Relaxed structures: CaHf0.75Sn0.25O3/BaTiO3 on SrTiO3(001)

Each layer is strained to the substrate's lattice, and an alloy is one ordered cell. In a superlattice, the layers' middles were held while the interfaces relaxed.

Bulk CaHf0.75Sn0.25O3, strained in its (001) plane, started from a⁻a⁻c⁺ tilts (CaHf0.75Sn0.25O3), relaxed in r2SCAN:
{"group": "P-1", "cell": {"a": 5.524, "b": 5.524, "c": 8.056, "alpha": 90.08, "beta": 90.14, "gamma": 90.0}, "sites": [["Ca", "2i", 0.0469, 0.4905, 0.2521], ["Ca", "2i", 0.4541, 0.9888, 0.7498], ["Hf", "1a", 0, 0, 0], ["Hf", "1b", 0, 0, 0.5], ["Hf", "1e", 0.5, 0.5, 0], ["O", "2i", 0.0348, 0.0982, 0.7496], ["O", "2i", 0.1932, 0.6927, 0.9463], ["O", "2i", 0.1992, 0.6955, 0.553], ["O", "2i", 0.3025, 0.199, 0.4452], ["O", "2i", 0.3071, 0.1925, 0.0529], ["O", "2i", 0.4651, 0.6001, 0.2506], ["Sn", "1h", 0.5, 0.5, 0.5]]}

Bulk CaHf0.75Sn0.25O3, strained in its (001) plane, started from a⁻a⁻c⁻ tilts (CaHf0.75Sn0.25O3), relaxed in r2SCAN:
{"group": "P-1", "cell": {"a": 5.524, "b": 5.524, "c": 8.145, "alpha": 90.28, "beta": 90.35, "gamma": 90.0}, "sites": [["Ca", "2i", 0.0079, 0.5091, 0.2637], ["Ca", "2i", 0.4904, 0.9906, 0.2381], ["Hf", "1a", 0, 0, 0], ["Hf", "1b", 0, 0, 0.5], ["Hf", "1e", 0.5, 0.5, 0], ["O", "2i", 0.0566, 0.942, 0.2503], ["O", "2i", 0.1858, 0.3173, 0.5001], ["O", "2i", 0.1864, 0.6864, 0.9464], ["O", "2i", 0.3092, 0.8069, 0.5552], ["O", "2i", 0.3212, 0.1787, 0.0001], ["O", "2i", 0.4424, 0.5575, 0.2505], ["Sn", "1h", 0.5, 0.5, 0.5]]}

A superlattice of the two layers (11 Ba, 13 Ca, 10 Hf, 72 O, 3 Sn and 11 Ti atoms), relaxed in r2SCAN:
120
Lattice="5.524 0 0 0 5.524 0 0.0376 0.0659 48.5231" pbc="T T T"
O 3.982 1.129 0.069
O 4.422 3.966 0.066
O 2.681 2.76 2.021
Ba 5.511 2.727 2.086
O 0.074 5.518 2.099
Ba 2.762 5.502 2.082
Ti 5.526 5.504 4.014
O 1.4 1.365 4.1
O 4.145 1.379 4.052
Ti 2.745 2.744 4.118
O 1.377 4.117 4.1
O 4.136 4.133 4.051
O 2.77 2.756 6.09
Ba 5.52 2.754 6.109
Ba 2.763 5.517 6.109
O 5.517 5.518 6.137
O 1.381 1.381 8.124
O 4.143 1.381 8.124
Ti 2.762 2.762 8.124
O 1.381 4.143 8.124
O 4.143 4.143 8.124
Ti 5.524 5.524 8.124
O 2.762 2.762 10.155
Ba 5.524 2.762 10.155
Ba 2.762 5.524 10.155
O 5.524 5.524 10.155
O 1.381 1.381 12.186
O 4.143 1.381 12.186
Ti 2.762 2.762 12.186
O 1.381 4.143 12.186
O 4.143 4.143 12.186
Ti 5.524 5.524 12.186
O 2.762 2.762 14.217
Ba 5.524 2.762 14.217
Ba 2.762 5.524 14.217
O 5.524 5.524 14.217
O 1.372 1.383 16.239
Ti 2.753 2.762 16.247
O 1.374 4.147 16.23
O 4.14 4.145 16.247
Ti 5.521 5.521 16.229
O 4.14 1.383 16.254
Ba 2.753 5.53 18.249
O 2.719 2.77 18.255
Ba 5.517 2.77 18.255
O 5.536 5.503 18.276
O 4.121 1.367 20.206
Ti 5.517 0.053 20.296
Ti 2.785 2.801 20.318
O 4.086 4.147 20.287
O 1.374 1.334 20.35
O 1.393 4.159 20.403
Ca 2.824 0.097 22.053
Ba 5.538 2.816 22.24
O 5.241 0.039 22.264
O 2.867 2.563 22.253
O 1.831 4.57 23.918
O 1.025 1.782 24.306
Hf 2.751 2.773 24.402
Hf 0.086 5.516 24.379
O 3.895 1.125 24.693
O 4.469 3.877 24.754
Ca 2.869 5.316 26.333
O 0.555 0.124 26.396
Ca 5.508 2.519 26.369
O 2.273 3.015 26.401
O 3.876 1.122 27.938
O 4.467 3.858 27.976
Sn 2.8 2.789 28.401
Hf 0.028 5.535 28.397
O 1.137 1.685 28.813
O 1.699 4.43 28.857
Ca 2.728 0.282 30.39
O 3.344 2.581 30.404
Ca 0.089 3.039 30.383
O 4.994 5.358 30.403
O 1.077 1.721 31.984
O 1.711 4.481 31.978
Hf 2.776 2.787 32.411
Hf 5.538 5.549 32.411
O 3.842 1.094 32.844
O 4.475 3.854 32.837
O 0.56 0.223 34.428
Ca 5.48 2.539 34.427
O 2.226 2.985 34.43
Ca 2.832 5.295 34.442
O 3.862 1.135 36.012
O 4.444 3.887 35.997
Sn 2.782 2.797 36.439
Hf 5.544 5.559 36.439
O 1.12 1.708 36.88
O 1.703 4.46 36.866
Ca 2.733 0.3 38.436
O 3.338 2.61 38.448
O 5.005 5.372 38.45
Ca 0.085 3.056 38.451
O 1.093 1.745 40.029
O 1.72 4.506 40.023
Hf 5.551 0.054 40.451
Hf 2.787 2.816 40.454
O 3.863 1.132 40.899
O 4.479 3.893 40.896
O 0.592 0.262 42.463
Ca 5.478 2.571 42.476
O 2.222 3.023 42.464
Ca 2.859 5.323 42.486
O 3.882 1.179 44.04
O 4.447 3.938 44.042
Hf 0.053 0.07 44.442
Sn 2.774 2.831 44.455
O 1.1 1.772 44.91
O 1.737 4.525 44.893
O 3.287 2.669 46.439
Ca 2.742 0.303 46.535
O 5.105 5.465 46.481
Ca 0.063 3.046 46.56
O 1.573 4.447 48.148
O 1.194 1.591 48.168
Ti 5.481 0.091 48.322
Hf 2.812 2.868 48.448
